Relaxed surfaces of Ni5AsZn2B2 (P4/mbm)

Miller indices refer to the conventional cell with roughly a = 8.6 Å, c = 2.9 Å. A slab's termination, or an adsorbate's site, needn't be the most stable one. Unless it was free, the lattice is the bulk crystal's, which may come from another functional.

A (110) slab (8 As, 16 B, 40 Ni and 16 Zn atoms), relaxed in RPBE:
80
Lattice="5.7759 0 0 0 12.4986 0 0 0 26.4786" pbc="T T F"
As 0 0.085 7.048
As 2.888 6.164 7.048
Ni 1.277 1.825 8.074
Ni 4.498 1.825 8.074
Ni 1.61 4.425 8.074
Ni 4.165 4.425 8.074
Zn 0 9.318 8.091
Zn 2.888 9.43 8.091
B 2.888 2.969 8.545
B 0 3.28 8.545
Ni 1.568 7.243 8.798
Ni 4.208 7.243 8.798
Ni 1.32 11.505 8.798
Ni 4.456 11.505 8.798
Zn 2.888 0.888 9.88
Zn 0 5.361 9.88
B 0 7.792 9.97
B 2.888 10.956 9.97
Zn 0 0.909 10.161
Ni 1.444 3.125 10.206
Ni 4.332 3.125 10.206
Zn 2.888 5.341 10.161
B 2.888 7.828 10.207
Ni 1.444 9.374 10.221
Ni 4.332 9.374 10.221
B 0 10.92 10.207
Ni 1.348 7.16 11.406
Ni 4.428 7.16 11.406
Ni 1.54 11.588 11.406
Ni 4.236 11.588 11.406
B 0 3.088 11.667
B 2.888 3.161 11.667
Ni 1.478 1.829 12.349
Ni 4.298 1.829 12.349
Ni 1.41 4.42 12.349
Ni 4.366 4.42 12.349
Zn 0 9.385 12.319
Zn 2.888 9.363 12.319
As 2.888 6.267 13.197
As 0 12.481 13.197
As 2.888 0.018 13.281
As 0 6.232 13.281
Ni 1.478 8.078 14.13
Ni 4.298 8.078 14.13
Ni 1.41 10.669 14.13
Ni 4.366 10.669 14.13
Zn 0 3.136 14.16
Zn 2.888 3.113 14.16
B 0 9.337 14.811
B 2.888 9.41 14.811
Ni 1.348 0.911 15.073
Ni 4.428 0.911 15.073
Ni 1.54 5.339 15.073
Ni 4.236 5.339 15.073
B 2.888 1.579 16.272
Ni 1.444 3.125 16.258
Ni 4.332 3.125 16.258
B 0 4.671 16.272
Zn 0 7.158 16.317
Ni 1.444 9.374 16.273
Ni 4.332 9.374 16.273
Zn 2.888 11.59 16.317
B 0 1.543 16.508
B 2.888 4.707 16.508
Zn 2.888 7.138 16.599
Zn 0 11.61 16.599
Ni 1.568 0.994 17.68
Ni 4.208 0.994 17.68
Ni 1.32 5.256 17.68
Ni 4.456 5.256 17.68
B 2.888 9.218 17.934
B 0 9.53 17.934
Zn 0 3.069 18.387
Zn 2.888 3.181 18.387
Ni 1.277 8.074 18.404
Ni 4.498 8.074 18.404
Ni 1.61 10.674 18.404
Ni 4.165 10.674 18.404
As 0 6.335 19.431
As 2.888 12.413 19.431

A (110) slab with H added as an adsorbate (16 As, 32 B, 1 H, 80 Ni and 32 Zn atoms), relaxed in RPBE with the first 84 atoms held:
161
Lattice="11.5518 0 0 0 12.4986 0 0 0 26.4786" pbc="T T F"
As 0 0.085 5.798
As 5.776 0.085 5.798
As 2.888 6.164 5.798
As 8.664 6.164 5.798
Ni 1.277 1.825 6.824
Ni 4.498 1.825 6.824
Ni 7.053 1.825 6.824
Ni 10.274 1.825 6.824
Ni 1.61 4.425 6.824
Ni 4.165 4.425 6.824
Ni 7.386 4.425 6.824
Ni 9.941 4.425 6.824
Zn 0 9.318 6.841
Zn 5.776 9.318 6.841
Zn 2.888 9.43 6.841
Zn 8.664 9.43 6.841
B 2.888 2.969 7.295
B 8.664 2.969 7.295
B 0 3.28 7.295
B 5.776 3.28 7.295
Ni 1.568 7.243 7.548
Ni 4.208 7.243 7.548
Ni 7.344 7.243 7.548
Ni 9.984 7.243 7.548
Ni 1.32 11.505 7.548
Ni 4.456 11.505 7.548
Ni 7.096 11.505 7.548
Ni 10.232 11.505 7.548
Zn 2.888 0.888 8.63
Zn 8.664 0.888 8.63
Zn 0 5.361 8.63
Zn 5.776 5.361 8.63
B 0 7.792 8.72
B 5.776 7.792 8.72
B 2.888 10.956 8.72
B 8.664 10.956 8.72
Zn 0 0.909 8.911
Zn 5.776 0.909 8.911
Zn 2.888 5.341 8.911
Zn 8.664 5.341 8.911
Ni 1.444 3.125 8.956
Ni 4.332 3.125 8.956
Ni 7.22 3.125 8.956
Ni 10.108 3.125 8.956
B 2.888 7.828 8.957
B 8.664 7.828 8.957
Ni 1.444 9.374 8.971
Ni 4.332 9.374 8.971
Ni 7.22 9.374 8.971
Ni 10.108 9.374 8.971
B 0 10.92 8.957
B 5.776 10.92 8.957
Ni 1.348 7.16 10.156
Ni 4.428 7.16 10.156
Ni 7.124 7.16 10.156
Ni 10.203 7.16 10.156
Ni 1.54 11.588 10.156
Ni 4.236 11.588 10.156
Ni 7.315 11.588 10.156
Ni 10.012 11.588 10.156
B 0 3.088 10.417
B 5.776 3.088 10.417
B 2.888 3.161 10.417
B 8.664 3.161 10.417
Ni 1.478 1.829 11.099
Ni 4.298 1.829 11.099
Ni 7.254 1.829 11.099
Ni 10.074 1.829 11.099
Ni 1.41 4.42 11.099
Ni 4.366 4.42 11.099
Ni 7.186 4.42 11.099
Ni 10.141 4.42 11.099
Zn 0 9.385 11.069
Zn 2.888 9.363 11.069
Zn 5.776 9.385 11.069
Zn 8.664 9.363 11.069
As 2.888 6.267 11.947
As 8.664 6.267 11.947
As 0 12.481 11.947
As 5.776 12.481 11.947
As 2.888 0.018 12.031
As 8.664 0.018 12.031
As 0 6.232 12.031
As 5.776 6.232 12.031
Zn 0 3.129 12.908
Zn 2.883 3.115 12.906
Zn 5.776 3.133 12.903
Zn 8.669 3.115 12.906
Ni 1.478 8.075 12.907
Ni 4.28 8.08 12.881
Ni 7.272 8.08 12.881
Ni 10.074 8.075 12.907
Ni 1.429 10.666 12.872
Ni 4.344 10.666 12.886
Ni 7.208 10.666 12.886
Ni 10.123 10.666 12.872
B 5.776 9.337 13.534
B 0 9.352 13.551
B 2.877 9.404 13.612
B 8.675 9.404 13.612
Ni 1.352 0.908 13.823
Ni 4.424 0.907 13.815
Ni 7.128 0.907 13.815
Ni 10.2 0.908 13.823
Ni 1.537 5.332 13.821
Ni 4.23 5.341 13.821
Ni 7.322 5.341 13.821
Ni 10.015 5.332 13.821
B 2.894 1.574 15.019
B 8.658 1.574 15.019
Ni 1.44 3.117 15.006
Ni 4.331 3.125 14.995
Ni 7.22 3.125 14.995
Ni 10.111 3.117 15.006
B 0 4.661 15.024
B 5.776 4.672 15.012
Ni 1.392 9.403 15.043
Ni 4.367 9.366 15.023
Ni 7.185 9.366 15.023
Ni 10.16 9.403 15.043
Zn 0 7.144 15.075
Zn 5.776 7.143 15.059
Zn 2.887 11.576 15.083
Zn 8.665 11.576 15.083
B 5.776 1.555 15.238
B 0 1.514 15.283
B 2.884 4.7 15.253
B 8.668 4.7 15.253
Zn 2.882 7.146 15.32
Zn 8.67 7.146 15.32
Zn 0 11.617 15.33
Zn 5.776 11.615 15.325
Ni 1.593 0.989 16.431
Ni 4.226 1.001 16.422
Ni 7.326 1.001 16.422
Ni 9.958 0.989 16.431
Ni 1.322 5.24 16.431
Ni 10.23 5.24 16.431
Ni 4.453 5.25 16.423
Ni 7.099 5.25 16.423
B 2.908 9.2 16.677
B 8.644 9.2 16.677
B 5.776 9.489 16.699
B 0 9.569 16.812
Zn 0 3.046 17.138
Zn 5.776 3.078 17.132
Zn 2.891 3.175 17.134
Zn 8.661 3.175 17.134
Ni 4.496 8.038 17.147
Ni 7.056 8.038 17.147
Ni 1.295 8.05 17.133
Ni 10.257 8.05 17.133
Ni 4.199 10.668 17.148
Ni 7.353 10.668 17.148
Ni 1.683 10.664 17.21
Ni 9.869 10.664 17.21
H 0 10.435 17.853
As 0 6.326 18.17
As 5.776 6.301 18.19
As 2.939 12.429 18.188
As 8.613 12.429 18.188

A (110) slab with H added as an adsorbate (16 As, 32 B, 1 H, 80 Ni and 32 Zn atoms), relaxed in RPBE with the first 84 atoms held:
161
Lattice="11.5518 0 0 0 12.4986 0 0 0 26.4786" pbc="T T F"
As 0 0.085 5.798
As 5.776 0.085 5.798
As 2.888 6.164 5.798
As 8.664 6.164 5.798
Ni 1.277 1.825 6.824
Ni 4.498 1.825 6.824
Ni 7.053 1.825 6.824
Ni 10.274 1.825 6.824
Ni 1.61 4.425 6.824
Ni 4.165 4.425 6.824
Ni 7.386 4.425 6.824
Ni 9.941 4.425 6.824
Zn 0 9.318 6.841
Zn 5.776 9.318 6.841
Zn 2.888 9.43 6.841
Zn 8.664 9.43 6.841
B 2.888 2.969 7.295
B 8.664 2.969 7.295
B 0 3.28 7.295
B 5.776 3.28 7.295
Ni 1.568 7.243 7.548
Ni 4.208 7.243 7.548
Ni 7.344 7.243 7.548
Ni 9.984 7.243 7.548
Ni 1.32 11.505 7.548
Ni 4.456 11.505 7.548
Ni 7.096 11.505 7.548
Ni 10.232 11.505 7.548
Zn 2.888 0.888 8.63
Zn 8.664 0.888 8.63
Zn 0 5.361 8.63
Zn 5.776 5.361 8.63
B 0 7.792 8.72
B 5.776 7.792 8.72
B 2.888 10.956 8.72
B 8.664 10.956 8.72
Zn 0 0.909 8.911
Zn 5.776 0.909 8.911
Zn 2.888 5.341 8.911
Zn 8.664 5.341 8.911
Ni 1.444 3.125 8.956
Ni 4.332 3.125 8.956
Ni 7.22 3.125 8.956
Ni 10.108 3.125 8.956
B 2.888 7.828 8.957
B 8.664 7.828 8.957
Ni 1.444 9.374 8.971
Ni 4.332 9.374 8.971
Ni 7.22 9.374 8.971
Ni 10.108 9.374 8.971
B 0 10.92 8.957
B 5.776 10.92 8.957
Ni 1.348 7.16 10.156
Ni 4.428 7.16 10.156
Ni 7.124 7.16 10.156
Ni 10.203 7.16 10.156
Ni 1.54 11.588 10.156
Ni 4.236 11.588 10.156
Ni 7.315 11.588 10.156
Ni 10.012 11.588 10.156
B 0 3.088 10.417
B 5.776 3.088 10.417
B 2.888 3.161 10.417
B 8.664 3.161 10.417
Ni 1.478 1.829 11.099
Ni 4.298 1.829 11.099
Ni 7.254 1.829 11.099
Ni 10.074 1.829 11.099
Ni 1.41 4.42 11.099
Ni 4.366 4.42 11.099
Ni 7.186 4.42 11.099
Ni 10.141 4.42 11.099
Zn 0 9.385 11.069
Zn 2.888 9.363 11.069
Zn 5.776 9.385 11.069
Zn 8.664 9.363 11.069
As 2.888 6.267 11.947
As 8.664 6.267 11.947
As 0 12.481 11.947
As 5.776 12.481 11.947
As 2.888 0.018 12.031
As 8.664 0.018 12.031
As 0 6.232 12.031
As 5.776 6.232 12.031
Zn 0.004 3.12 12.911
Zn 2.888 3.108 12.904
Zn 5.772 3.12 12.911
Zn 8.664 3.107 12.907
Ni 1.474 8.077 12.892
Ni 4.302 8.077 12.892
Ni 7.249 8.078 12.88
Ni 10.078 8.078 12.88
Ni 1.395 10.663 12.872
Ni 4.381 10.663 12.872
Ni 7.184 10.668 12.88
Ni 10.144 10.668 12.88
B 2.888 9.411 13.546
B 0 9.338 13.578
B 5.776 9.338 13.578
B 8.664 9.408 13.555
Ni 7.115 0.896 13.835
Ni 10.213 0.896 13.835
Ni 1.535 5.336 13.817
Ni 4.241 5.336 13.817
Ni 7.314 5.332 13.816
Ni 10.014 5.332 13.816
Ni 1.35 0.867 13.877
Ni 4.426 0.867 13.877
B 2.888 1.574 15.026
B 8.664 1.565 15.022
Ni 1.457 3.126 15.003
Ni 4.319 3.126 15.003
Ni 7.226 3.119 15.005
Ni 10.102 3.119 15.005
B 5.777 4.661 15.016
B 11.55 4.661 15.016
Ni 1.47 9.382 15.032
Ni 4.306 9.382 15.032
Ni 7.231 9.373 15.025
Ni 10.097 9.373 15.025
Zn 2.888 11.567 15.037
Zn 5.78 7.16 15.052
Zn 11.547 7.16 15.052
Zn 8.664 11.588 15.084
B 8.664 4.702 15.249
B 5.779 1.544 15.274
B 11.549 1.544 15.274
B 2.888 4.713 15.254
Zn 2.888 7.126 15.335
Zn 8.664 7.132 15.327
Zn 0.008 11.602 15.381
Zn 5.768 11.602 15.381
Ni 7.348 0.997 16.442
Ni 9.98 0.997 16.442
Ni 1.313 5.264 16.421
Ni 4.463 5.264 16.421
Ni 7.099 5.253 16.423
Ni 10.228 5.253 16.423
Ni 1.556 1.043 16.469
Ni 4.22 1.043 16.469
B 2.888 9.159 16.701
B 8.664 9.2 16.698
B 5.784 9.497 16.675
B 11.544 9.497 16.675
Zn -0.001 3.085 17.14
Zn 5.777 3.085 17.14
Zn 2.888 3.225 17.142
Zn 8.664 3.183 17.139
Ni 1.264 8.028 17.142
Ni 4.512 8.028 17.142
Ni 7.064 8.042 17.148
Ni 10.263 8.042 17.148
Ni 1.596 10.601 17.196
Ni 4.18 10.601 17.196
Ni 7.386 10.651 17.166
Ni 9.942 10.651 17.166
As 2.888 12.369 18.084
As 5.788 6.306 18.192
As 11.54 6.306 18.192
As 8.664 12.397 18.184
H 2.888 0.271 19.561

A (110) slab with CO added as an adsorbate (16 As, 32 B, 1 C, 80 Ni, 1 O and 32 Zn atoms), relaxed in RPBE with the first 84 atoms held:
162
Lattice="11.5518 0 0 0 12.4986 0 0 0 26.4786" pbc="T T F"
As 0 0.085 5.798
As 5.776 0.085 5.798
As 2.888 6.164 5.798
As 8.664 6.164 5.798
Ni 1.277 1.825 6.824
Ni 4.498 1.825 6.824
Ni 7.053 1.825 6.824
Ni 10.274 1.825 6.824
Ni 1.61 4.425 6.824
Ni 4.165 4.425 6.824
Ni 7.386 4.425 6.824
Ni 9.941 4.425 6.824
Zn 0 9.318 6.841
Zn 5.776 9.318 6.841
Zn 2.888 9.43 6.841
Zn 8.664 9.43 6.841
B 2.888 2.969 7.295
B 8.664 2.969 7.295
B 0 3.28 7.295
B 5.776 3.28 7.295
Ni 1.568 7.243 7.548
Ni 4.208 7.243 7.548
Ni 7.344 7.243 7.548
Ni 9.984 7.243 7.548
Ni 1.32 11.505 7.548
Ni 4.456 11.505 7.548
Ni 7.096 11.505 7.548
Ni 10.232 11.505 7.548
Zn 2.888 0.888 8.63
Zn 8.664 0.888 8.63
Zn 0 5.361 8.63
Zn 5.776 5.361 8.63
B 0 7.792 8.72
B 5.776 7.792 8.72
B 2.888 10.956 8.72
B 8.664 10.956 8.72
Zn 0 0.909 8.911
Zn 5.776 0.909 8.911
Zn 2.888 5.341 8.911
Zn 8.664 5.341 8.911
Ni 1.444 3.125 8.956
Ni 4.332 3.125 8.956
Ni 7.22 3.125 8.956
Ni 10.108 3.125 8.956
B 2.888 7.828 8.957
B 8.664 7.828 8.957
Ni 1.444 9.374 8.971
Ni 4.332 9.374 8.971
Ni 7.22 9.374 8.971
Ni 10.108 9.374 8.971
B 0 10.92 8.957
B 5.776 10.92 8.957
Ni 1.348 7.16 10.156
Ni 4.428 7.16 10.156
Ni 7.124 7.16 10.156
Ni 10.203 7.16 10.156
Ni 1.54 11.588 10.156
Ni 4.236 11.588 10.156
Ni 7.315 11.588 10.156
Ni 10.012 11.588 10.156
B 0 3.088 10.417
B 5.776 3.088 10.417
B 2.888 3.161 10.417
B 8.664 3.161 10.417
Ni 1.478 1.829 11.099
Ni 4.298 1.829 11.099
Ni 7.254 1.829 11.099
Ni 10.074 1.829 11.099
Ni 1.41 4.42 11.099
Ni 4.366 4.42 11.099
Ni 7.186 4.42 11.099
Ni 10.141 4.42 11.099
Zn 0 9.385 11.069
Zn 2.888 9.363 11.069
Zn 5.776 9.385 11.069
Zn 8.664 9.363 11.069
As 2.888 6.267 11.947
As 8.664 6.267 11.947
As 0 12.481 11.947
As 5.776 12.481 11.947
As 2.888 0.018 12.031
As 8.664 0.018 12.031
As 0 6.232 12.031
As 5.776 6.232 12.031
Zn 2.893 3.114 12.902
Zn 5.774 3.119 12.904
Zn 8.658 3.107 12.904
Zn 11.548 3.129 12.903
Ni 1.487 8.079 12.883
Ni 7.234 8.084 12.885
Ni 10.082 8.08 12.877
Ni 1.408 10.671 12.88
Ni 4.368 10.673 12.912
Ni 7.18 10.668 12.888
Ni 10.149 10.668 12.878
Ni 4.297 8.086 12.954
B 0.007 9.338 13.571
B 5.766 9.348 13.599
B 2.888 9.423 13.572
B 8.668 9.407 13.551
Ni 1.342 0.904 13.813
Ni 4.424 0.885 13.847
Ni 7.116 0.888 13.831
Ni 10.2 0.896 13.82
Ni 1.54 5.34 13.816
Ni 4.241 5.341 13.821
Ni 7.314 5.322 13.812
Ni 10.011 5.326 13.81
B 2.884 1.573 15.012
B 8.66 1.56 15.019
Ni 1.449 3.125 14.989
Ni 4.333 3.122 14.998
Ni 7.215 3.105 15
Ni 10.1 3.114 14.997
B 5.779 4.654 15.013
B 11.549 4.661 15.009
Zn 5.782 7.16 15.043
Ni 1.453 9.374 15.023
Ni 7.242 9.372 15.026
Ni 10.11 9.374 15.021
Zn 0.002 7.155 15.052
Ni 4.296 9.449 15.114
Zn 2.912 11.6 15.148
Zn 8.662 11.582 15.081
B 11.539 1.546 15.242
B 2.891 4.702 15.249
B 8.663 4.688 15.241
B 5.768 1.519 15.283
Zn 2.89 7.13 15.329
Zn 8.682 7.124 15.304
Zn 0.008 11.599 15.368
Zn 5.763 11.604 15.392
Ni 1.545 1.005 16.402
Ni 7.349 0.98 16.435
Ni 9.984 0.988 16.43
Ni 1.315 5.249 16.415
Ni 4.466 5.25 16.42
Ni 7.106 5.233 16.417
Ni 10.226 5.246 16.416
Ni 4.179 1.025 16.456
B 5.805 9.407 16.641
B 2.909 9.148 16.708
B 8.671 9.187 16.687
B 0.006 9.517 16.695
Zn 5.773 3.059 17.138
Zn 11.55 3.068 17.127
Zn 2.881 3.194 17.132
Zn 8.664 3.167 17.131
Ni 1.272 8.042 17.142
Ni 4.514 7.956 17.132
Ni 7.097 7.985 17.129
Ni 10.276 8.044 17.142
Ni 1.655 10.623 17.155
Ni 7.378 10.621 17.165
Ni 9.936 10.644 17.159
Ni 4.285 10.526 17.448
As 5.811 6.258 18.2
As 11.548 6.305 18.18
As 2.802 12.44 18.163
As 8.659 12.389 18.17
C 4.897 10.543 19.142
O 5.211 10.483 20.252

A (110) slab with CO added as an adsorbate (16 As, 32 B, 1 C, 80 Ni, 1 O and 32 Zn atoms), relaxed in RPBE with the first 84 atoms held:
162
Lattice="11.5518 0 0 0 12.4986 0 0 0 26.4786" pbc="T T F"
As 0 0.085 5.798
As 5.776 0.085 5.798
As 2.888 6.164 5.798
As 8.664 6.164 5.798
Ni 1.277 1.825 6.824
Ni 4.498 1.825 6.824
Ni 7.053 1.825 6.824
Ni 10.274 1.825 6.824
Ni 1.61 4.425 6.824
Ni 4.165 4.425 6.824
Ni 7.386 4.425 6.824
Ni 9.941 4.425 6.824
Zn 0 9.318 6.841
Zn 5.776 9.318 6.841
Zn 2.888 9.43 6.841
Zn 8.664 9.43 6.841
B 2.888 2.969 7.295
B 8.664 2.969 7.295
B 0 3.28 7.295
B 5.776 3.28 7.295
Ni 1.568 7.243 7.548
Ni 4.208 7.243 7.548
Ni 7.344 7.243 7.548
Ni 9.984 7.243 7.548
Ni 1.32 11.505 7.548
Ni 4.456 11.505 7.548
Ni 7.096 11.505 7.548
Ni 10.232 11.505 7.548
Zn 2.888 0.888 8.63
Zn 8.664 0.888 8.63
Zn 0 5.361 8.63
Zn 5.776 5.361 8.63
B 0 7.792 8.72
B 5.776 7.792 8.72
B 2.888 10.956 8.72
B 8.664 10.956 8.72
Zn 0 0.909 8.911
Zn 5.776 0.909 8.911
Zn 2.888 5.341 8.911
Zn 8.664 5.341 8.911
Ni 1.444 3.125 8.956
Ni 4.332 3.125 8.956
Ni 7.22 3.125 8.956
Ni 10.108 3.125 8.956
B 2.888 7.828 8.957
B 8.664 7.828 8.957
Ni 1.444 9.374 8.971
Ni 4.332 9.374 8.971
Ni 7.22 9.374 8.971
Ni 10.108 9.374 8.971
B 0 10.92 8.957
B 5.776 10.92 8.957
Ni 1.348 7.16 10.156
Ni 4.428 7.16 10.156
Ni 7.124 7.16 10.156
Ni 10.203 7.16 10.156
Ni 1.54 11.588 10.156
Ni 4.236 11.588 10.156
Ni 7.315 11.588 10.156
Ni 10.012 11.588 10.156
B 0 3.088 10.417
B 5.776 3.088 10.417
B 2.888 3.161 10.417
B 8.664 3.161 10.417
Ni 1.478 1.829 11.099
Ni 4.298 1.829 11.099
Ni 7.254 1.829 11.099
Ni 10.074 1.829 11.099
Ni 1.41 4.42 11.099
Ni 4.366 4.42 11.099
Ni 7.186 4.42 11.099
Ni 10.141 4.42 11.099
Zn 0 9.385 11.069
Zn 2.888 9.363 11.069
Zn 5.776 9.385 11.069
Zn 8.664 9.363 11.069
As 2.888 6.267 11.947
As 8.664 6.267 11.947
As 0 12.481 11.947
As 5.776 12.481 11.947
As 2.888 0.018 12.031
As 8.664 0.018 12.031
As 0 6.232 12.031
As 5.776 6.232 12.031
Ni 1.389 10.669 12.845
Ni 10.163 10.669 12.845
Zn 0 3.122 12.906
Zn 2.874 3.109 12.901
Zn 5.776 3.123 12.898
Zn 8.678 3.109 12.901
Ni 1.438 8.079 12.873
Ni 4.375 8.106 12.902
Ni 7.177 8.106 12.902
Ni 10.114 8.079 12.873
Ni 4.402 10.676 12.947
Ni 7.149 10.676 12.947
B 2.854 9.405 13.483
B 8.698 9.405 13.483
B 0 9.356 13.585
Ni 1.333 0.88 13.837
Ni 4.422 0.899 13.814
Ni 7.13 0.899 13.814
Ni 10.219 0.88 13.837
Ni 1.521 5.319 13.819
Ni 4.221 5.322 13.805
Ni 7.331 5.322 13.805
Ni 10.031 5.319 13.819
B 5.776 9.361 13.827
B 2.889 1.561 15.015
B 8.663 1.561 15.015
Ni 1.436 3.092 15.011
Ni 4.319 3.118 14.978
Ni 7.232 3.118 14.978
Ni 10.116 3.092 15.011
B 0 4.644 15.026
B 5.776 4.645 14.989
Zn 5.776 7.128 14.988
Ni 1.422 9.403 15.028
Ni 10.13 9.403 15.028
Zn 0 7.156 15.102
Ni 4.073 9.367 15.058
Ni 7.478 9.367 15.058
Zn 2.902 11.615 15.116
Zn 8.649 11.615 15.116
B 5.776 1.551 15.23
B 2.878 4.682 15.245
B 8.674 4.682 15.245
Zn 5.776 11.561 15.22
B 0 1.497 15.303
Zn 2.818 7.091 15.338
Zn 8.733 7.091 15.338
Zn 0 11.616 15.508
B 5.776 9.252 16.279
Ni 1.608 0.971 16.444
Ni 4.236 1.013 16.418
Ni 7.315 1.013 16.418
Ni 9.944 0.971 16.444
Ni 1.316 5.221 16.434
Ni 4.458 5.227 16.405
Ni 7.094 5.227 16.405
Ni 10.236 5.221 16.434
B 0 9.615 16.749
B 2.95 9.166 16.774
B 8.602 9.166 16.774
Zn 0 3.027 17.146
Zn 5.776 3.06 17.125
Zn 2.893 3.167 17.133
Zn 8.658 3.167 17.133
Ni 4.493 7.91 17.065
Ni 7.059 7.91 17.065
Ni 1.272 8.109 17.183
Ni 10.28 8.109 17.183
Ni 1.754 10.638 17.183
Ni 9.798 10.638 17.183
Ni 4.468 10.555 17.279
Ni 7.084 10.555 17.279
As 5.776 6.237 18.193
As 0 6.345 18.153
As 2.981 12.389 18.159
As 8.571 12.389 18.159
C 5.776 10.723 18.713
O 5.776 10.722 19.885

A (110) slab (16 As, 32 B, 80 Ni and 32 Zn atoms), relaxed in RPBE with the first 84 atoms held:
160
Lattice="11.5518 0 0 0 12.4986 0 0 0 26.4786" pbc="T T F"
As 0 0.085 5.798
As 5.776 0.085 5.798
As 2.888 6.164 5.798
As 8.664 6.164 5.798
Ni 1.277 1.825 6.824
Ni 4.498 1.825 6.824
Ni 7.053 1.825 6.824
Ni 10.274 1.825 6.824
Ni 1.61 4.425 6.824
Ni 4.165 4.425 6.824
Ni 7.386 4.425 6.824
Ni 9.941 4.425 6.824
Zn 0 9.318 6.841
Zn 5.776 9.318 6.841
Zn 2.888 9.43 6.841
Zn 8.664 9.43 6.841
B 2.888 2.969 7.295
B 8.664 2.969 7.295
B 0 3.28 7.295
B 5.776 3.28 7.295
Ni 1.568 7.243 7.548
Ni 4.208 7.243 7.548
Ni 7.344 7.243 7.548
Ni 9.984 7.243 7.548
Ni 1.32 11.505 7.548
Ni 4.456 11.505 7.548
Ni 7.096 11.505 7.548
Ni 10.232 11.505 7.548
Zn 2.888 0.888 8.63
Zn 8.664 0.888 8.63
Zn 0 5.361 8.63
Zn 5.776 5.361 8.63
B 0 7.792 8.72
B 5.776 7.792 8.72
B 2.888 10.956 8.72
B 8.664 10.956 8.72
Zn 0 0.909 8.911
Zn 5.776 0.909 8.911
Zn 2.888 5.341 8.911
Zn 8.664 5.341 8.911
Ni 1.444 3.125 8.956
Ni 4.332 3.125 8.956
Ni 7.22 3.125 8.956
Ni 10.108 3.125 8.956
B 2.888 7.828 8.957
B 8.664 7.828 8.957
Ni 1.444 9.374 8.971
Ni 4.332 9.374 8.971
Ni 7.22 9.374 8.971
Ni 10.108 9.374 8.971
B 0 10.92 8.957
B 5.776 10.92 8.957
Ni 1.348 7.16 10.156
Ni 4.428 7.16 10.156
Ni 7.124 7.16 10.156
Ni 10.203 7.16 10.156
Ni 1.54 11.588 10.156
Ni 4.236 11.588 10.156
Ni 7.315 11.588 10.156
Ni 10.012 11.588 10.156
B 0 3.088 10.417
B 5.776 3.088 10.417
B 2.888 3.161 10.417
B 8.664 3.161 10.417
Ni 1.478 1.829 11.099
Ni 4.298 1.829 11.099
Ni 7.254 1.829 11.099
Ni 10.074 1.829 11.099
Ni 1.41 4.42 11.099
Ni 4.366 4.42 11.099
Ni 7.186 4.42 11.099
Ni 10.141 4.42 11.099
Zn 0 9.385 11.069
Zn 2.888 9.363 11.069
Zn 5.776 9.385 11.069
Zn 8.664 9.363 11.069
As 2.888 6.267 11.947
As 8.664 6.267 11.947
As 0 12.481 11.947
As 5.776 12.481 11.947
As 2.888 0.018 12.031
As 8.664 0.018 12.031
As 0 6.232 12.031
As 5.776 6.232 12.031
Zn 0 3.126 12.91
Zn 2.888 3.11 12.909
Zn 5.776 3.125 12.91
Zn 8.664 3.11 12.909
Ni 1.471 8.083 12.87
Ni 4.307 8.083 12.87
Ni 7.245 8.083 12.87
Ni 10.08 8.083 12.87
Ni 1.411 10.672 12.885
Ni 4.366 10.672 12.886
Ni 7.186 10.672 12.886
Ni 10.141 10.672 12.885
B 0 9.341 13.566
B 5.776 9.342 13.57
B 2.887 9.405 13.558
B 8.665 9.405 13.558
Ni 1.346 0.897 13.828
Ni 4.429 0.897 13.829
Ni 7.122 0.897 13.829
Ni 10.205 0.897 13.828
Ni 1.539 5.327 13.817
Ni 4.236 5.327 13.818
Ni 7.315 5.327 13.818
Ni 10.013 5.327 13.817
B 2.888 1.566 15.025
B 8.664 1.566 15.025
Ni 1.446 3.114 15.008
Ni 4.331 3.114 15.008
Ni 7.22 3.114 15.008
Ni 10.106 3.114 15.008
B 0 4.662 15.017
B 5.776 4.662 15.016
Ni 1.448 9.364 15.022
Ni 4.324 9.363 15.022
Ni 7.228 9.363 15.022
Ni 10.104 9.364 15.022
Zn 0 7.152 15.064
Zn 5.776 7.155 15.064
Zn 2.887 11.583 15.075
Zn 8.665 11.583 15.075
B 0 1.532 15.262
B 5.776 1.531 15.263
B 2.888 4.699 15.255
B 8.664 4.699 15.255
Zn 2.888 7.128 15.341
Zn 8.664 7.128 15.341
Zn 0 11.597 15.353
Zn 5.776 11.594 15.351
Ni 1.568 0.987 16.435
Ni 4.209 0.986 16.435
Ni 7.343 0.986 16.435
Ni 9.984 0.987 16.435
Ni 1.319 5.247 16.425
Ni 4.456 5.248 16.425
Ni 7.096 5.248 16.425
Ni 10.232 5.247 16.425
B 2.886 9.207 16.685
B 8.666 9.207 16.685
B 0 9.517 16.685
B 5.776 9.52 16.683
Zn 0 3.064 17.136
Zn 5.776 3.065 17.137
Zn 2.888 3.172 17.137
Zn 8.664 3.172 17.137
Ni 1.278 8.061 17.152
Ni 4.498 8.062 17.151
Ni 7.054 8.062 17.151
Ni 10.274 8.061 17.152
Ni 1.61 10.662 17.159
Ni 4.164 10.66 17.157
Ni 7.388 10.66 17.157
Ni 9.942 10.662 17.159
As 0 6.321 18.18
As 5.776 6.324 18.177
As 2.887 12.403 18.183
As 8.665 12.403 18.183
